Relaxed surfaces of Li2MgSn2Se4 (R3m)

Miller indices refer to the conventional cell with roughly a = 4.1 Å, c = 40.1 Å. A slab's termination, or an adsorbate's site, needn't be the most stable one. Unless it was free, the lattice is the bulk crystal's, which may come from another functional.

A (0001) slab (4 Li, 2 Mg, 8 Se and 4 Sn atoms), relaxed in r2SCAN+rVV10 with the first 8 atoms held:
18
Lattice="4.1435 0 0 0 7.1767 0 0 0 27.9605" pbc="T T F"
Li 0 2.392 11.598
Li 2.072 5.981 11.598
Se 2.072 1.196 12.451
Se 0 4.784 12.451
Mg 0 0 13.963
Mg 2.072 3.588 13.963
Se 0 2.392 15.417
Se 2.072 5.981 15.417
Sn 0 0.191 7.557
Se 0 2.334 9.037
Se 2.072 6.091 8.965
Li 0 4.694 9.709
Li 2.072 1.299 9.909
Sn 0 4.669 17.084
Sn 2.072 1.071 17.433
Se 0 0.009 19.081
Se 2.072 3.562 19.07
Sn 0 2.295 20.446

A (11-20) slab (10 Li, 5 Mg, 20 Se and 10 Sn atoms), relaxed in r2SCAN+rVV10 with the first 9 atoms held:
45
Lattice="7.1767 0 0 2.3922 13.6405 0 0 0 22.607" pbc="T T F"
Se 0 0.002 11.303
Mg 2.392 1.514 11.303
Se 4.784 2.969 11.303
Sn 7.177 4.809 11.303
Se 2.392 6.569 11.303
Sn 4.784 8.352 11.303
Se 7.177 10.181 11.303
Li 2.392 11.047 11.303
Li 7.177 12.79 11.303
Sn 5.108 8.709 7.04
Se 4.359 2.81 7.149
Sn 7.369 4.987 7.076
Se 2.338 6.498 7.089
Se 7.217 10.339 7.066
Li 2.397 11.172 7.197
Li 7.273 12.939 7.16
Se 0.1 0.074 7.282
Mg 2.235 1.488 7.721
Se 5.951 6.692 8.786
Sn 3.604 4.751 8.92
Mg 5.8 1.57 9.134
Sn 8.493 8.206 9.135
Se 3.741 10.068 9.155
Li 6.143 11.019 9.215
Se 0.957 3.2 9.277
Li 3.56 12.72 9.298
Se 5.933 13.556 9.321
Se 0.957 3.2 13.33
Li 3.56 12.72 13.309
Se 5.933 13.556 13.286
Li 6.143 11.019 13.392
Mg 5.8 1.57 13.473
Sn 8.493 8.206 13.472
Se 3.741 10.068 13.452
Sn 3.604 4.751 13.687
Se 5.951 6.692 13.821
Mg 2.235 1.488 14.886
Se 0.1 0.074 15.325
Li 2.397 11.172 15.41
Li 7.273 12.939 15.447
Se 4.359 2.81 15.458
Sn 7.369 4.987 15.531
Se 2.338 6.498 15.518
Se 7.217 10.339 15.541
Sn 5.108 8.709 15.567

A (0001) slab (2 Li, 1 Mg, 4 Se and 2 Sn atoms), relaxed in r2SCAN+rVV10 with the first 3 atoms held:
9
Lattice="4.1435 0 0 -2.0717 3.5884 0 0 0 26.2175" pbc="T T F"
Se 0 0 10.979
Sn 0 2.392 12.82
Se 2.072 1.196 14.579
Li 0 0 7.266
Se 0 2.392 7.979
Mg 2.072 1.196 9.512
Sn 0 0 16.357
Se 0 2.392 18.24
Li 2.072 1.196 18.909

A (10-17) slab (8 Li, 4 Mg, 16 Se and 8 Sn atoms), relaxed in r2SCAN+rVV10 with the first 16 atoms held:
36
Lattice="4.1435 0 0 -2.0717 16.0052 0 0 0 25.4258" pbc="T T F"
Se 0 14.13 10.792
Mg 0 0.039 11.02
Se 2.072 1.904 11.279
Sn 0 4.099 11.335
Se 2.072 6.224 11.434
Sn 0 8.369 11.521
Se 2.072 10.554 11.583
Li 0 11.918 12.149
Li 0 14.655 13.276
Se 0 0.002 13.85
Mg 2.072 1.916 14.078
Se 0 3.781 14.337
Sn 2.072 5.976 14.393
Se 0 8.101 14.492
Sn 2.072 10.246 14.579
Se 0 12.431 14.641
Li 0 10.965 7.358
Se 2.072 12.357 7.74
Mg 0 14.196 8.207
Se 0 0.04 8.286
Sn 2.072 2.17 8.417
Se 0 4.294 8.504
Sn 2.072 6.394 8.593
Se 0 8.649 8.643
Li 2.072 10.031 9.121
Li 2.072 12.746 10.223
Li 2.072 13.859 15.236
Li 0 0.58 16.335
Se 2.072 1.924 16.935
Mg 0 3.816 16.905
Se 2.072 5.621 17.205
Sn 0 7.98 17.316
Se 2.072 10.039 17.438
Sn 0 12.241 17.502
Se 2.072 14.359 17.683
Li 0 15.71 18.148

A (10-14) slab (16 Li, 8 Mg, 32 Se and 16 Sn atoms), relaxed in r2SCAN+rVV10 with the first 28 atoms held:
72
Lattice="8.287 0 0 0 14.4553 0 0 0 27.8644" pbc="T T F"
Sn 2.072 9.861 11.631
Sn 6.215 9.861 11.631
Se 2.072 1.19 12.137
Se 6.215 1.19 12.137
Se 0 11.982 12.154
Se 4.143 11.982 12.154
Mg 0 3.013 12.765
Mg 4.143 3.013 12.765
Li 2.072 13.196 12.996
Li 6.215 13.196 12.996
Se 2.072 4.781 13.413
Se 6.215 4.781 13.413
Sn 0 6.914 13.932
Sn 4.143 6.914 13.932
Se 2.072 8.97 14.479
Se 6.215 8.97 14.479
Li 2.072 1.177 14.677
Li 6.215 1.177 14.677
Sn 0 11.048 15.017
Sn 4.143 11.048 15.017
Se 0 2.377 15.523
Se 4.143 2.377 15.523
Se 2.072 13.17 15.54
Se 6.215 13.17 15.54
Mg 2.072 4.2 16.151
Mg 6.215 4.2 16.151
Li 0 14.383 16.382
Li 4.143 14.383 16.382
Sn 0 4.626 7.262
Se 1.989 6.392 7.635
Se 6.298 6.392 7.635
Li 2.087 13.304 8.025
Li 6.2 13.304 8.025
Sn 0 8.346 8.095
Sn 4.143 9.016 8.183
Se 0 0.069 8.762
Se 4.143 0.132 8.771
Se 2.135 10.838 8.797
Se 6.152 10.838 8.797
Mg 2.107 1.778 9.588
Mg 6.18 1.778 9.588
Li 0 11.967 9.593
Li 4.143 12.082 9.622
Se 0 3.558 9.889
Se 4.143 3.601 10.038
Sn 2.151 5.748 10.331
Sn 6.136 5.748 10.331
Se 4.143 7.881 10.731
Se 0 7.878 10.861
Li 0 14.392 11.268
Li 4.143 14.423 11.296
Se 0 6.012 16.642
Se 4.143 6.042 16.588
Sn 2.029 8.204 17.383
Sn 6.258 8.204 17.383
Se 0 10.313 17.881
Li 0 2.358 18.001
Li 4.143 2.365 18.015
Se 4.143 10.105 18.037
Sn 2.017 12.4 18.326
Sn 6.27 12.4 18.326
Se 2.05 3.599 18.86
Se 6.237 3.599 18.86
Se 0 14.403 18.93
Se 4.143 14.443 18.929
Mg 0 5.401 19.168
Mg 4.143 5.41 19.166
Li 2.087 1.191 19.646
Li 6.2 1.191 19.646
Se 2.215 7.023 20.037
Se 6.072 7.023 20.037
Sn 4.143 8.847 20.583

A (1 0 -1 10) slab (16 Li, 8 Mg, 32 Se and 16 Sn atoms), relaxed in r2SCAN+rVV10 with the first 20 atoms held:
72
Lattice="8.287 0 0 0 18.142 0 0 0 25.112" pbc="T T F"
Se 2.072 14.752 11.713
Se 6.215 14.752 11.713
Sn 0 12.588 12.019
Sn 4.143 12.588 12.019
Li 0 16.192 12.041
Li 4.143 16.192 12.041
Se 2.072 10.459 12.295
Se 6.215 10.459 12.295
Sn 0 8.348 12.556
Sn 4.143 8.348 12.556
Li 0 0.938 12.69
Li 4.143 0.938 12.69
Mg 0 4.293 12.93
Mg 4.143 4.293 12.93
Se 2.072 6.175 12.87
Se 6.215 6.175 12.87
Se 2.072 2.367 13.027
Se 6.215 2.367 13.027
Se 0 17.118 14.411
Se 4.143 17.118 14.411
Sn 0 3.358 7.421
Li 0 14.541 7.428
Li 4.143 14.489 7.529
Se 1.96 1.514 7.598
Se 6.327 1.514 7.598
Se 2.09 15.931 7.67
Se 6.197 15.931 7.67
Mg 4.143 17.802 7.857
Mg 0 17.866 7.902
Se 0 12.322 9.01
Se 4.143 12.397 9.162
Sn 1.995 10.184 9.372
Sn 6.292 10.184 9.372
Li 2.066 13.847 9.38
Li 6.221 13.847 9.38
Se 4.143 8.028 9.652
Se 0 8.178 9.656
Sn 2.184 6.006 9.973
Sn 6.103 6.006 9.973
Li 2.062 16.699 10.061
Li 6.225 16.699 10.061
Mg 2.071 1.947 10.246
Mg 6.216 1.947 10.246
Se 0 3.747 10.193
Se 4.143 3.931 10.278
Se 4.143 0.039 10.428
Se 0 18.103 10.5
Li 2.09 0.48 14.77
Li 6.197 0.48 14.77
Sn 2.052 14.913 14.814
Sn 6.235 14.913 14.814
Se 0 12.711 14.964
Se 4.143 12.81 15.063
Sn 1.982 10.678 15.21
Sn 6.305 10.678 15.21
Li 2.023 3.346 15.354
Li 6.264 3.346 15.354
Mg 2.139 6.622 15.452
Mg 6.148 6.622 15.452
Se 4.143 8.432 15.509
Se 0 8.531 15.492
Se 4.143 4.737 15.732
Se 0 4.897 15.717
Se 1.974 1.484 17.081
Se 6.313 1.484 17.081
Sn 0 17.688 17.23
Li 4.143 2.687 17.281
Li 0 2.965 17.354
Sn 4.143 17.178 17.355
Se 2.154 15.223 17.613
Se 6.133 15.223 17.613
Sn 4.143 13.415 17.804
